Relaxed structures: amorphous Zr50Ti35Ba15 oxide

A learned potential made each cell by melting and quenching, and DFT then relaxed it at 0 K.

A cell of the glass, with its volume free (Ba5O63Ti12Zr17), relaxed in r2SCAN+rVV10:
97
Lattice="10.9282 0 0 0 10.9282 0 0 0 10.9282" pbc="T T T"
O 9.436 0.117 0.015
O 3.625 5.215 0.248
O 0.009 8.783 0.174
Ba 5.033 2.923 0.307
O 9.526 5.667 0.433
Ti 1.948 4.777 0.613
Zr 7.591 6.516 0.815
Ti 8.727 3.672 0.893
O 5.638 6.616 0.961
Zr 3.724 9.812 1.016
O 3.45 7.819 1.177
Zr 10.869 7.151 1.347
Ti 10.325 10.359 1.332
O 7.499 2.468 1.632
O 0.54 0.806 1.731
O 10.269 3.517 1.83
O 5.647 10.084 1.763
O 2.34 3.412 1.895
O 8.846 7.782 1.872
O 1.719 6.04 2.13
O 7.891 4.859 2.335
Zr 4.198 6.18 2.326
O 5.257 4.237 2.613
O 0.216 8.884 2.683
O 2.757 10.225 2.743
O 9.048 10.444 2.743
Zr 0.77 2.471 2.846
O 5.152 1.756 3.22
Ti 6.847 3.19 3.266
O 10.446 6.529 3.461
Zr 6.059 10.841 3.512
O 5.206 7.296 3.585
Ti 8.975 5.416 3.805
Zr 9.317 8.47 3.806
Ti 1.597 9.542 3.927
O 7.431 1.327 4.137
Zr 3.965 3.195 4.122
O 2.238 2.019 4.249
O 3.326 5.163 4.188
Zr 1.462 5.934 4.22
O 7.883 6.776 4.179
O 2.173 7.933 4.223
O 10.28 1.826 4.333
O 8.331 3.7 4.444
O 0.418 4.165 4.423
Ti 9.129 0.479 4.453
O 7.56 9.414 4.464
O 10.461 9.989 4.901
O 5.921 3.67 5.015
O 5.117 9.969 5.038
Zr 6.146 7.966 5.11
O 2.375 10.423 5.544
O 9.318 5.305 5.773
O 9.771 7.828 5.913
Zr 10.165 3.276 5.988
O 3.779 2.733 6.142
Zr 7.293 4.599 6.239
O 1.31 6.379 6.193
O 8.792 0.44 6.295
Zr 2.273 1.413 6.3
O 4.446 7.809 6.331
O 6.64 6.499 6.481
Ti 3.749 9.432 6.539
Ba 6.313 1.382 6.813
Ti 10.57 6.352 6.83
O 0.498 1.995 6.86
Zr 9.567 9.607 6.931
O 8.473 3.134 7.177
Ba 3.782 5.482 7.343
O 10.915 4.554 7.574
O 7.788 8.967 7.686
O 4.79 10.456 7.684
O 6.185 4.067 7.847
O 2.582 9.277 7.962
O 2.702 1.148 8.325
O 10.893 9.828 8.34
O 8.508 5.544 8.429
Zr 7.278 7.134 8.432
O 10.698 7.068 8.51
Ti 7.603 3.6 9.051
O 5.477 6.534 9.07
Ti 3.535 10.672 9.132
O 2.83 7.113 9.266
O 6.938 2 9.384
Zr 1.197 8.454 9.372
Zr 10.524 5.122 9.53
Ba 0.327 1.399 9.569
O 9.374 3.354 10.019
O 4.684 8.992 10.124
O 1.152 3.871 10.159
Ti 4.296 7.223 10.313
O 7.712 7.796 10.266
O 2.202 10.01 10.412
Ba 7.037 10.394 10.366
O 4.317 0.525 10.624
O 7.216 4.531 10.694
O 0.916 6.321 10.685

A cell of the glass, with its volume free (Ba5O63Ti12Zr17), relaxed in r2SCAN+rVV10:
97
Lattice="10.8647 0 0 0 10.8647 0 0 0 10.8647" pbc="T T T"
O 2.26 3.575 0.139
O 8.81 0.32 0.413
Ti 8.928 4.505 0.399
Ba 10.858 7.544 0.54
Ti 7.562 9.493 0.615
O 2.888 0.97 0.908
Zr 3.9 2.798 0.899
O 6.283 0.024 0.958
Zr 7.406 1.934 1.071
O 0.97 10.051 1.217
O 6.539 8.083 1.266
O 7.334 3.989 1.449
O 9.49 2.646 1.529
O 4.689 4.683 1.577
Zr 0.658 3.075 1.662
O 9.243 5.747 1.725
O 8.875 9.056 1.925
Zr 9.804 0.244 2.223
O 5.603 2.264 2.282
O 3.812 9.733 2.302
Ti 2.316 10.685 2.511
O 2.57 3.332 2.638
O 0.649 1.259 2.725
Ti 5.98 4.214 2.805
Zr 5.293 0.274 2.852
O 8.059 1.023 2.955
O 0.83 7.552 3.059
Ba 3.003 6.092 3.157
Zr 7.326 7.854 3.182
O 0.01 4.156 3.33
O 6.797 5.865 3.255
O 3.465 1.091 3.548
O 6.396 9.634 3.54
Zr 8.897 5.011 3.614
O 10.007 10.098 4.034
O 9.095 7.126 4.088
O 4.75 3.94 4.214
Ti 10.596 8.267 4.197
O 1.715 10.019 4.157
Ti 3.144 2.751 4.325
O 7.405 3.557 4.284
O 5.97 0.865 4.715
Zr 7.905 1.566 5.04
O 2.133 4.433 5.034
O 9.924 2.11 5.123
O 6.565 7.988 5.138
O 3.913 7.546 5.167
Zr 0.345 0.463 5.334
O 1.614 2.11 5.309
Ti 0.301 3.705 5.273
O 9.719 4.831 5.427
Ti 6.153 9.859 5.508
Zr 2.701 8.98 5.681
O 0.573 8.259 5.82
O 4.313 10.214 6.043
Zr 5.923 3.968 6.107
O 7.749 10.561 6.057
O 4.027 2.551 6.196
O 4.309 5.315 6.427
O 6.857 5.675 6.595
Zr 5.379 7.067 6.633
O 7.216 2.467 6.738
O 1.799 10.674 6.724
O 10.188 10.725 6.882
Zr 2.822 4.133 7.008
O 0.714 4.153 7.138
Zr 3.437 0.875 7.444
O 6.293 8.963 7.379
O 2.463 8.438 7.632
Ba 9.389 5.916 7.669
O 9.265 8.47 7.69
Zr 0.41 9.229 7.836
Ti 7.948 9.645 7.864
O 5.536 3.756 8.165
O 2.504 2.48 8.34
O 5.162 0.685 8.41
O 10.234 2.471 8.529
O 4.524 7.125 8.515
O 8.077 0.541 8.592
Zr 6.514 2.127 8.736
O 2.402 5.156 8.77
O 0.588 7.396 8.892
Ti 2.504 7.025 8.957
O 2.628 10.725 9.242
Zr 0.983 3.504 9.292
Ti 9.563 1.163 9.497
O 10.793 10.404 9.524
O 7.574 9.088 9.752
O 8.273 5.477 9.967
Ba 4.687 9.36 10.026
O 8.151 2.58 10.093
Ba 5.725 5.55 10.169
Ti 1.463 0.215 10.552
O 5.551 2.517 10.593
O 2.73 7.477 10.63
O 0.486 1.776 10.66
O 10.77 4.446 10.814

A cell of the glass, with its volume free (Ba5O63Ti12Zr17), relaxed in r2SCAN+rVV10:
97
Lattice="10.8758 0 0 0 10.8758 0 0 0 10.8758" pbc="T T T"
Ti 8.5 1.85 0.089
O 0.85 2.083 0.185
Ti 5.702 2.472 0.239
Ti 4.017 8.096 0.232
O 10.693 8.167 0.222
O 5.101 9.762 0.246
O 2.453 7.099 0.287
O 2.327 10.612 0.616
O 5.045 4.041 0.862
O 4.386 1.209 1.025
Zr 6.588 5.613 0.957
Zr 0.639 6.285 1.031
O 7.892 9.683 1.074
O 10.031 4.936 1.186
Ti 6.411 10.642 1.251
O 6.905 1.599 1.596
O 10.778 10.441 1.617
O 9.324 2.05 1.719
O 1.739 4.631 1.676
O 8.079 6.954 1.664
Zr 0.235 3.233 1.839
Zr 9.497 8.699 1.876
O 3.603 8.634 2.116
O 5.279 6.494 2.268
Zr 3.438 10.661 2.337
O 7.427 4.45 2.458
O 10.609 7.093 2.707
O 5.49 10.221 2.858
O 1.223 1.91 3.041
Zr 9.049 5.584 2.988
Ba 3.717 3.6 3.218
Zr 7.995 2.501 3.472
O 9.969 3.838 3.474
Zr 0.106 0.279 3.567
Zr 4.732 7.789 3.663
O 9.579 9.55 3.714
O 1.866 10.025 3.808
O 3.698 0.918 4.032
O 7.499 0.519 4.133
O 5.937 2.588 4.113
O 9.628 1.428 4.499
O 3.278 7.029 4.746
Zr 5.622 0.625 4.762
O 9.093 6.288 4.884
O 6.37 7.774 4.851
O 7.969 3.578 5.227
Ba 0.418 7.885 5.235
O 4.409 9.666 5.392
Ti 2.724 10.501 5.429
O 4.458 4.615 5.473
Zr 8.752 10.654 5.688
O 0.027 10.585 5.837
Ba 10.6 3.356 5.891
Zr 6.181 3.72 6.094
Zr 7.776 7.173 6.053
O 1.268 5.503 6.288
O 6.591 10.351 6.329
O 2.273 1.073 6.398
O 8.927 8.764 6.386
O 5.46 1.825 6.517
Zr 3.312 5.957 6.516
O 2.119 9.457 6.829
O 6.897 5.599 7.046
Ti 5.345 9.147 7.091
O 4.517 7.48 7.268
Ti 1.073 0.101 7.49
O 8.396 0.567 7.539
O 10.745 1.497 7.744
O 9.532 4.965 7.886
O 6.755 8.103 7.884
O 7.153 3.114 7.983
Ti 0.416 5.714 8.037
O 10.812 7.487 7.977
Zr 6.547 1.07 8.073
O 4.64 5.074 8.091
O 2.327 6.494 8.327
O 4.993 10.451 8.356
O 1.124 3.805 8.467
Ti 5.794 6.405 8.46
Ti 8.188 4.276 8.953
O 2 0.998 9.135
Ba 8.83 9.175 9.142
Ti 0.337 2.427 9.206
O 0.577 9.895 9.177
Zr 1.396 7.968 9.424
O 4.837 2.042 9.517
O 7.28 5.76 9.699
O 3.226 8.978 9.673
O 9.502 3.099 9.768
O 0.537 5.923 9.928
Zr 3.739 0.263 9.958
Ba 3.083 4.558 10.057
O 7.016 0.796 10.189
O 9.744 0.627 10.271
O 5.142 6.826 10.357
O 7.318 3.437 10.689
Ti 0.585 0.123 10.83

A cell of the glass, with its volume free (Ba6O66Ti12Zr18), relaxed in r2SCAN+rVV10:
102
Lattice="11.0953 0 0 0 11.0953 0 0 0 11.0953" pbc="T T T"
O 7.057 1.465 0.091
Ba 4.545 1.731 0.073
Zr 0.053 2.644 0.141
Zr 2.514 4.786 0.05
O 9.727 0.917 0.259
Zr 5.614 5.942 0.554
O 4.153 8.962 0.582
Ti 2.224 8.382 0.694
O 9.168 9.107 0.665
O 0.82 9.534 0.833
O 4.36 4.241 1.092
Zr 8.833 4.95 1.05
O 1.851 6.591 1.109
O 7.504 6.793 1.189
O 0.845 1.252 1.44
Zr 10.504 10.812 1.732
O 10.464 3.695 1.876
O 9.985 6.428 1.917
O 1.947 3.979 2.048
O 6.767 9.151 2.219
O 4.879 6.926 2.282
O 3.372 1.731 2.385
Zr 8.5 8.103 2.47
Zr 4.867 9.012 2.541
Zr 0.522 5.445 2.601
O 2.644 8.771 2.629
O 7.956 4.278 2.689
Ba 7.621 1.68 2.821
Zr 3.95 3.696 3.051
Zr 0.983 2.254 3.242
O 9.222 9.934 3.173
O 10.331 1.082 3.38
O 5.661 4.841 3.498
O 4.768 10.615 3.892
O 0.7 6.887 4.008
Ti 3.714 1.057 4.082
O 5.175 2.29 4.05
O 3.179 5.504 4.088
Ti 4.77 6.365 4.09
O 8.3 6.856 4.116
Ti 1.603 8.439 4.107
O 1.84 0.574 4.152
Ti 7.475 5.197 4.247
O 0.429 4.136 4.299
O 2.685 2.903 4.527
O 4.981 8.168 4.488
O 0.329 9.592 4.517
Ti 9.502 10.864 4.95
O 8.224 0.969 5.192
O 8.011 4.147 5.503
O 2.713 8.93 5.528
O 6.03 6.049 5.562
Zr 1.959 4.564 5.725
Zr 4.719 9.659 5.916
O 3.574 0.419 6.024
O 10.799 0.514 6.111
O 8.744 9.633 6.115
Zr 1.5 10.793 6.062
Ba 9.912 7.318 6.387
Ba 5.903 2.751 6.541
O 1.585 6.346 6.595
O 3.789 4.472 6.683
Ba 9.771 2.686 6.781
O 1.271 3.181 7.02
O 6.168 8.558 6.99
O 5.749 0.036 7.217
Ti 6.109 6.712 7.242
O 0.789 9.245 7.245
O 7.762 6.447 7.789
Zr 2.098 7.877 7.796
O 3.686 9.454 7.759
Zr 7.603 10.124 7.785
O 4.162 6.966 7.899
O 1.972 0.613 8.04
Ti 3.905 0.436 8.093
O 9.854 4.889 8.196
O 5.834 4.931 8.321
Ti 3.968 5.154 8.353
O 3.917 2.213 8.534
Ti 1.822 2.517 8.639
O 7.677 2.868 8.591
O 8.655 0.467 8.708
O 8.915 8.768 8.729
O 0.413 7.197 8.886
O 2.324 4.559 9.003
Zr 7.831 4.78 9.084
O 0.107 2.108 9.217
Ba 10.983 10.32 9.376
Ti 10.696 5.771 9.498
Zr 4.647 8.832 9.638
O 6.628 9.635 9.611
O 4.25 10.855 9.729
O 2.52 8.37 9.886
Ti 8.337 1.746 10.075
O 6.072 7.288 10.131
O 4.015 5.865 10.318
O 9.051 6.244 10.271
Zr 7.967 8.226 10.379
O 2.107 2.754 10.643
O 9.18 3.445 10.639
O 0.391 4.802 10.873
O 6.965 4.626 10.978

A cell of the glass, with its volume free (Ba5O63Ti12Zr17), relaxed in r2SCAN+rVV10:
97
Lattice="10.9114 0 0 0 10.9114 0 0 0 10.9114" pbc="T T T"
O 6.667 1.65 0.171
Ti 3.126 2.845 0.313
Zr 0.785 10.019 0.574
O 9.36 3.03 0.674
O 6.348 9.868 0.747
O 1.304 3.304 0.931
Zr 8.265 8.89 0.852
Ti 5.507 0.573 1.036
O 3.472 4.544 1.115
O 0.879 6.359 1.426
O 3.94 1.713 1.459
O 2.266 9.003 1.501
O 1.015 0.75 1.646
O 8.987 0.74 1.715
O 7.13 7.272 1.658
O 10.602 8.858 1.949
Zr 10.64 2.234 2.056
Zr 1.827 4.719 2.42
Ti 1.343 7.72 2.446
O 6.12 0.879 2.76
O 10.768 4.186 2.869
O 8.282 9.03 2.896
Ba 5.315 3.795 2.975
O 2.654 6.514 3.198
O 7.769 3.198 3.443
Ti 7.106 7.41 3.491
Ba 2.999 0.235 3.59
Zr 7.913 1.202 3.701
O 2.672 3.648 3.843
Ti 10.047 9.215 3.774
O 5.48 6.569 3.945
O 8.135 5.97 3.999
O 9.953 2.048 4.072
O 0.479 10.451 4.085
Zr 9.283 4.339 4.237
O 0.584 7.855 4.151
O 3.901 8.913 4.613
O 9.031 10.653 4.761
Zr 3.581 6.899 4.964
O 6.706 8.779 4.973
O 9.313 8.118 5.226
O 1.705 1.675 5.329
O 4.873 2.941 5.392
O 0.006 5.311 5.434
O 5.007 0.236 5.518
Zr 0.067 0.698 5.735
O 7.262 1.503 5.673
Zr 2.871 3.321 5.92
O 3.66 5.178 5.93
Ti 5.117 9.374 5.888
Zr 0.218 7.579 6.213
O 8.746 4.104 6.258
Zr 8.222 9.51 6.289
Ba 6.421 5.462 6.407
Ti 5.349 1.665 6.606
O 2.211 7.492 6.551
O 4.873 7.502 6.655
O 0.219 9.574 6.679
O 10.305 2.475 7.01
Ti 10.58 4.559 7.043
Zr 8.245 2.232 7.26
O 9.115 0.284 7.359
O 3.64 1.808 7.363
O 6.545 9.509 7.393
O 3.729 9.795 7.423
O 1.43 3.863 7.463
O 6.365 3.296 7.678
O 1.008 0.687 7.798
O 10.568 6.341 7.79
O 9.177 8.561 7.88
Ti 3.685 7.826 8.011
O 6.203 1.015 8.339
O 7.953 5.728 8.585
Zr 10.423 10.119 8.635
Zr 2.996 0.237 8.684
Zr 0.535 2.357 8.854
O 3.397 6.385 8.97
O 10.344 4.078 9.092
Ti 8.778 7.181 9.141
O 8.254 2.496 9.316
O 4.83 8.461 9.349
Zr 6.165 9.977 9.348
Ti 6.095 2.802 9.483
O 1.561 9.843 9.573
O 2.212 1.893 9.83
O 4.408 3.168 9.899
Ba 1.184 5.906 9.887
O 10.429 0.908 10.049
O 7.418 8.09 9.984
O 8.168 10.569 10.058
O 4.487 0.126 10.167
Zr 8.687 4.457 10.287
O 10.122 8.994 10.396
O 6.705 4.279 10.531
O 9.426 6.307 10.642
Ti 8.617 1.253 10.809
Ba 5.208 6.492 10.906

A cell of the glass, with its volume free (Ba5O63Ti12Zr17), relaxed in r2SCAN+rVV10:
97
Lattice="10.9714 0 0 0 10.9714 0 0 0 10.9714" pbc="T T T"
O 8.687 7.505 0.118
O 0.782 3.025 0.268
Ti 6.021 9.132 0.376
O 7.092 10.829 0.394
Zr 6.121 1.668 0.504
Ti 2.227 2.103 0.703
O 2.682 7.436 0.659
O 0.077 6.28 0.884
Ti 8.877 3.016 1.071
Zr 2.393 9.368 1.235
O 1.766 0.455 1.27
Ti 9.39 6.522 1.427
Ba 9.517 10.114 1.663
O 7.173 2.8 1.876
O 8.574 4.831 1.865
O 4.945 1.15 2.049
O 9.827 1.939 2.017
O 2.871 3.015 2.176
O 6.303 9.261 2.182
Ba 1.93 5.702 2.551
O 1.002 8.748 2.573
O 3.619 9.462 2.788
O 9.301 7.735 2.858
Ti 7.246 4.408 3.245
O 5.457 4.294 3.29
Zr 5.175 10.449 3.337
Zr 4.351 2.604 3.653
Ba 0.825 1.625 3.786
O 7.356 6.108 4.016
O 10.118 5.513 4.064
O 3.396 0.764 4.308
O 10.737 10.307 4.312
Ti 0.987 8.627 4.389
Ti 8.883 7.026 4.527
O 5.871 1.576 4.661
O 1.852 7.118 4.668
O 7.815 3.636 4.831
O 8.172 10.938 4.759
O 3.261 3.585 4.982
O 5.127 9.777 5.251
O 7.952 8.482 5.44
O 9.557 2.091 5.542
O 10.437 8.089 5.513
Ti 9.497 9.886 5.545
Zr 9.77 4.303 5.564
O 0.633 3.474 5.715
Zr 7.535 1.521 5.815
O 2.12 9.359 5.81
Zr 3.384 10.867 6.078
Ba 5.999 5.236 6.278
O 9.019 6.032 6.374
O 3.6 6.002 6.479
Zr 2.362 4.353 6.599
O 1.707 1.09 6.702
Zr 6.404 9.074 6.705
Zr 2.412 7.513 6.909
O 1.014 5.946 6.958
O 10.22 10.668 7.068
Zr 10.681 1.895 7.217
O 7.073 10.891 7.228
O 6.539 2.837 7.469
Ti 10.253 7.024 7.507
O 6.228 7.357 7.642
O 4.359 9.429 7.577
O 4.03 1.042 7.733
O 9.84 3.825 7.822
O 3.949 3.762 7.912
O 8.712 1.63 8.056
O 8.962 8.154 8.109
O 0.675 8.295 8.06
O 1.377 3.198 8.183
Ti 2.257 1.503 8.557
Ti 5.093 2.526 8.556
O 7.325 5.331 8.914
O 2.905 7.389 8.85
Zr 8.103 3.475 8.991
Zr 0.165 10.066 8.997
O 2.43 10.568 9.039
O 0.45 1.125 9.076
Ti 4.29 10.402 9.093
O 10.542 6.198 9.153
Zr 7.776 0.137 9.259
Zr 7.531 7.289 9.332
O 6.638 9.327 9.34
O 5.648 0.82 9.511
Zr 0.295 4.252 9.638
Ba 4.423 5.665 9.999
O 9.433 10.324 9.954
O 3.269 2.029 10.095
O 5.811 3.287 10.095
O 1.919 5.219 10.135
Zr 1.302 7.197 10.088
O 8.038 1.983 10.525
O 9.396 4.051 10.483
O 0.78 9.121 10.718
O 6.075 7.389 10.884
O 4.302 9.755 10.899
